Relaxed surfaces of BaK5Nb6O18 (P4/mmm)

Miller indices refer to the conventional cell with roughly a = 4.0 Å, c = 24.2 Å. A slab's termination, or an adsorbate's site, needn't be the most stable one. Unless it was free, the lattice is the bulk crystal's, which may come from another functional.

A (001) slab (1 Ba, 5 K, 6 Nb and 18 O atoms), relaxed in r2SCAN with the first 15 atoms held:
30
Lattice="4.0066 0 0 0 4.0066 0 0 0 38.1555" pbc="T T F"
K 0 0 13.964
O 2.003 2.003 13.964
Nb 2.003 2.003 15.941
O 2.003 0 15.98
O 0 2.003 15.98
K 0 0 17.958
O 2.003 2.003 18.019
Nb 2.003 2.003 19.923
O 2.003 0 20.029
O 0 2.003 20.029
K 0 0 21.961
O 2.003 2.003 22.084
Nb 2.003 2.003 23.966
O 2.003 0 24.109
O 0 2.003 24.109
O 2.003 0 7.794
O 0 2.003 7.794
Nb 2.003 2.003 8.026
O 2.003 2.003 9.848
K 0 0 9.932
O 2.003 0 11.934
O 0 2.003 11.934
Nb 2.003 2.003 12.025
Ba 0 0 26.115
O 2.003 2.003 26.071
O 2.003 0 28.131
O 0 2.003 28.131
Nb 2.003 2.003 28.313
O 2.003 2.003 30.136
K 0 0 30.3

A (001) slab (1 Ba, 5 K, 6 Nb and 18 O atoms), relaxed in r2SCAN with the first 15 atoms held:
30
Lattice="4.0066 0 0 0 4.0066 0 0 0 38.1096" pbc="T T F"
K 0 0 13.909
O 2.003 2.003 13.971
Nb 2.003 2.003 15.875
O 2.003 0 15.98
O 0 2.003 15.98
K 0 0 17.912
O 2.003 2.003 18.036
Nb 2.003 2.003 19.918
O 2.003 0 20.061
O 0 2.003 20.061
Ba 0 0 22.06
O 2.003 2.003 22.06
O 2.003 0 24.058
O 0 2.003 24.058
Nb 2.003 2.003 24.201
O 2.003 0 7.789
O 0 2.003 7.789
Nb 2.003 2.003 8.006
O 2.003 2.003 9.84
K 0 0 9.907
O 2.003 0 11.92
O 0 2.003 11.92
Nb 2.003 2.003 11.968
O 2.003 2.003 26.044
K 0 0 26.262
O 2.003 0 28.182
O 0 2.003 28.182
Nb 2.003 2.003 28.373
O 2.003 2.003 30.183
K 0 0 30.309

A (100) slab (3 Ba, 15 K, 18 Nb and 54 O atoms), relaxed in r2SCAN with the first 30 atoms held:
90
Lattice="4.0066 0 0 0 24.2874 0 0 0 25.8165" pbc="T T F"
Ba 0 0 11.907
O 2.003 1.999 11.907
K 0 4.147 11.907
O 2.003 6.079 11.907
K 0 8.15 11.907
O 2.003 10.128 11.907
K 0 12.144 11.907
O 2.003 14.16 11.907
K 0 16.137 11.907
O 2.003 18.208 11.907
K 0 20.14 11.907
O 2.003 22.288 11.907
O 2.003 0 13.91
O 0 1.999 13.91
Nb 2.003 2.142 13.91
O 2.003 4.024 13.91
O 0 6.079 13.91
Nb 2.003 6.185 13.91
O 2.003 8.089 13.91
O 0 10.128 13.91
Nb 2.003 10.167 13.91
O 2.003 12.144 13.91
Nb 2.003 14.12 13.91
O 0 14.16 13.91
O 2.003 16.199 13.91
Nb 2.003 18.103 13.91
O 0 18.208 13.91
O 2.003 20.264 13.91
Nb 2.003 22.146 13.91
O 0 22.288 13.91
K 0 12.144 7.745
K 0 4.192 7.794
K 0 8.161 7.758
K 0 16.126 7.758
K 0 20.095 7.794
Ba 0 0 7.93
O 2.003 1.914 7.905
O 2.003 6.081 7.911
O 2.003 10.128 7.9
O 2.003 14.159 7.9
O 2.003 18.207 7.911
O 2.003 22.373 7.905
Nb 2.003 6.199 9.736
Nb 2.003 10.169 9.724
Nb 2.003 14.118 9.724
Nb 2.003 18.088 9.736
Nb 2.003 2.144 9.771
O 2.003 4.018 9.844
O 2.003 20.27 9.844
Nb 2.003 22.143 9.771
O 2.003 0 9.897
O 0 1.965 9.869
O 0 6.058 9.879
O 2.003 8.105 9.861
O 0 10.119 9.868
O 2.003 12.144 9.86
O 0 14.168 9.868
O 2.003 16.183 9.861
O 0 18.229 9.879
O 0 22.323 9.869
Ba 0 0 15.971
O 2.003 2.023 16.005
K 0 4.096 15.974
O 2.003 6.069 16.047
K 0 8.139 15.97
K 0 12.144 15.963
K 0 16.149 15.97
O 2.003 18.219 16.047
K 0 20.192 15.974
O 2.003 22.264 16.005
O 2.003 10.12 16.052
O 2.003 14.168 16.052
Nb 2.003 2.086 17.895
Nb 2.003 6.135 17.884
Nb 2.003 10.154 17.892
Nb 2.003 14.134 17.892
Nb 2.003 18.153 17.884
Nb 2.003 22.202 17.895
O 2.003 0 18.037
O 0 1.988 18.001
O 2.003 8.05 18.041
O 2.003 12.144 18.015
O 2.003 16.237 18.041
O 0 22.299 18.001
O 2.003 3.995 18.109
O 0 6.042 18.142
O 0 18.246 18.142
O 2.003 20.293 18.109
O 0 10.114 18.18
O 0 14.174 18.18
